Relaxed structures: WMn2

In WMn2, one Mn atom in 16 was replaced by Ti, Cr or Fe. All runs used one cell of 24 atoms, in which the atoms and the lattice relaxed.

WMn2 (Fd-3m), relaxed in r2SCAN+rVV10:
{"group": "Fd-3m", "origin": 2, "cell": {"a": 6.614}, "sites": [["Mn", "16c", 0, 0, 0], ["W", "8b", 0.125, 0.125, 0.625]]}

WMn2 (Fd-3m), relaxed in HSE06:
{"group": "Fd-3m", "origin": 2, "cell": {"a": 6.591}, "sites": [["Mn", "16c", 0, 0, 0], ["W", "8b", 0.125, 0.125, 0.625]]}

WMn2 (Fd-3m), relaxed in HSEsol:
{"group": "Fd-3m", "origin": 2, "cell": {"a": 6.546}, "sites": [["Mn", "16c", 0, 0, 0], ["W", "8b", 0.125, 0.125, 0.625]]}

Ti substituting for Mn in WMn2 (Fd-3m), 1 in 16, relaxed in r2SCAN:
{"group": "R-3m", "cell": {"a": 9.441, "c": 11.53}, "sites": [["Mn", "9e", 0, 0.5, 0], ["Mn", "18g", 0, 0.2509, 0.5], ["Mn", "18h", 0.0847, 0.1695, 0.1707], ["Ti", "3a", 0, 0, 0], ["W", "6c", 0, 0, 0.3765], ["W", "18h", 0.004, 0.502, 0.3737]]}

Ti substituting for Mn in WMn2 (Fd-3m), 1 in 16, relaxed in PBEsol:
{"group": "R-3m", "cell": {"a": 9.405, "c": 11.485}, "sites": [["Mn", "9e", 0, 0.5, 0], ["Mn", "18g", 0, 0.2507, 0.5], ["Mn", "18h", 0.0845, 0.1689, 0.1703], ["Ti", "3a", 0, 0, 0], ["W", "6c", 0, 0, 0.3765], ["W", "18h", 0.0042, 0.5021, 0.374]]}

Ti substituting for Mn in WMn2 (Fd-3m), 1 in 16, relaxed in r2SCAN+rVV10:
{"group": "R-3m", "cell": {"a": 9.419, "c": 11.503}, "sites": [["Mn", "9e", 0, 0.5, 0], ["Mn", "18g", 0, 0.2508, 0.5], ["Mn", "18h", 0.0847, 0.1694, 0.1706], ["Ti", "3a", 0, 0, 0], ["W", "6c", 0, 0, 0.3766], ["W", "18h", 0.0039, 0.502, 0.3738]]}

Ti substituting for Mn in WMn2 (Fd-3m), 1 in 16, relaxed in HSEsol:
{"group": "R-3m", "cell": {"a": 9.383, "c": 11.289}, "sites": [["Mn", "9e", 0, 0.5, 0], ["Mn", "18g", 0, 0.251, 0.5], ["Mn", "18h", 0.0867, 0.1735, 0.1703], ["Ti", "3a", 0, 0, 0], ["W", "6c", 0, 0, 0.3721], ["W", "18h", 0.0051, 0.5025, 0.3698]]}

Cr substituting for Mn in WMn2 (Fd-3m), 1 in 16, relaxed in r2SCAN:
{"group": "R-3m", "cell": {"a": 9.402, "c": 11.462}, "sites": [["Cr", "3a", 0, 0, 0], ["Mn", "9e", 0, 0.5, 0], ["Mn", "18g", 0, 0.2499, 0.5], ["Mn", "18h", 0.0834, 0.1669, 0.1666], ["W", "6c", 0, 0, 0.375], ["W", "18h", 0.0018, 0.5009, 0.3745]]}

Cr substituting for Mn in WMn2 (Fd-3m), 1 in 16, relaxed in PBEsol:
{"group": "R-3m", "cell": {"a": 9.368, "c": 11.427}, "sites": [["Cr", "3a", 0, 0, 0], ["Mn", "9e", 0, 0.5, 0], ["Mn", "18g", 0, 0.2499, 0.5], ["Mn", "18h", 0.0834, 0.1668, 0.1666], ["W", "6c", 0, 0, 0.3751], ["W", "18h", 0.0017, 0.5009, 0.3746]]}

Cr substituting for Mn in WMn2 (Fd-3m), 1 in 16, relaxed in r2SCAN+rVV10:
{"group": "R-3m", "cell": {"a": 9.38, "c": 11.437}, "sites": [["Cr", "3a", 0, 0, 0], ["Mn", "9e", 0, 0.5, 0], ["Mn", "18g", 0, 0.2499, 0.5], ["Mn", "18h", 0.0834, 0.1669, 0.1666], ["W", "6c", 0, 0, 0.375], ["W", "18h", 0.0017, 0.5009, 0.3745]]}

Cr substituting for Mn in WMn2 (Fd-3m), 1 in 16, relaxed in HSEsol:
{"group": "R-3m", "cell": {"a": 9.29, "c": 11.311}, "sites": [["Cr", "3a", 0, 0, 0], ["Mn", "9e", 0, 0.5, 0], ["Mn", "18g", 0, 0.2496, 0.5], ["Mn", "18h", 0.0836, 0.1672, 0.1666], ["W", "6c", 0, 0, 0.3741], ["W", "18h", 0.0017, 0.5009, 0.3739]]}

Fe substituting for Mn in WMn2 (Fd-3m), 1 in 16, relaxed in r2SCAN:
{"group": "R-3m", "cell": {"a": 9.348, "c": 11.528}, "sites": [["Fe", "3a", 0, 0, 0], ["Mn", "9e", 0, 0.5, 0], ["Mn", "18g", 0, 0.25, 0.5], ["Mn", "18h", 0.0835, 0.1671, 0.1673], ["W", "6c", 0, 0, 0.3752], ["W", "18h", 0.002, 0.501, 0.6246]]}

Fe substituting for Mn in WMn2 (Fd-3m), 1 in 16, relaxed in PBEsol:
{"group": "R-3m", "cell": {"a": 9.32, "c": 11.48}, "sites": [["Fe", "3a", 0, 0, 0], ["Mn", "9e", 0, 0.5, 0], ["Mn", "18g", 0, 0.2499, 0.5], ["Mn", "18h", 0.0834, 0.1669, 0.1672], ["W", "6c", 0, 0, 0.375], ["W", "18h", 0.0018, 0.5009, 0.6248]]}

Fe substituting for Mn in WMn2 (Fd-3m), 1 in 16, relaxed in r2SCAN+rVV10:
{"group": "R-3m", "cell": {"a": 9.326, "c": 11.5}, "sites": [["Fe", "3a", 0, 0, 0], ["Mn", "9e", 0, 0.5, 0], ["Mn", "18g", 0, 0.25, 0.5], ["Mn", "18h", 0.0835, 0.167, 0.1673], ["W", "6c", 0, 0, 0.3751], ["W", "18h", 0.002, 0.501, 0.6246]]}

Fe substituting for Mn in WMn2 (Fd-3m), 1 in 16, relaxed in HSE06:
{"group": "R-3m", "cell": {"a": 9.242, "c": 11.594}, "sites": [["Fe", "3a", 0, 0, 0], ["Mn", "9e", 0, 0.5, 0], ["Mn", "18g", 0, 0.2495, 0.5], ["Mn", "18h", 0.0842, 0.1684, 0.1681], ["W", "6c", 0, 0, 0.3771], ["W", "18h", 0.0043, 0.5021, 0.6216]]}

Fe substituting for Mn in WMn2 (Fd-3m), 1 in 16, relaxed in HSEsol:
{"group": "R-3m", "cell": {"a": 9.186, "c": 11.498}, "sites": [["Fe", "3a", 0, 0, 0], ["Mn", "9e", 0, 0.5, 0], ["Mn", "18g", 0, 0.2496, 0.5], ["Mn", "18h", 0.0842, 0.1685, 0.168], ["W", "6c", 0, 0, 0.3766], ["W", "18h", 0.004, 0.502, 0.6222]]}
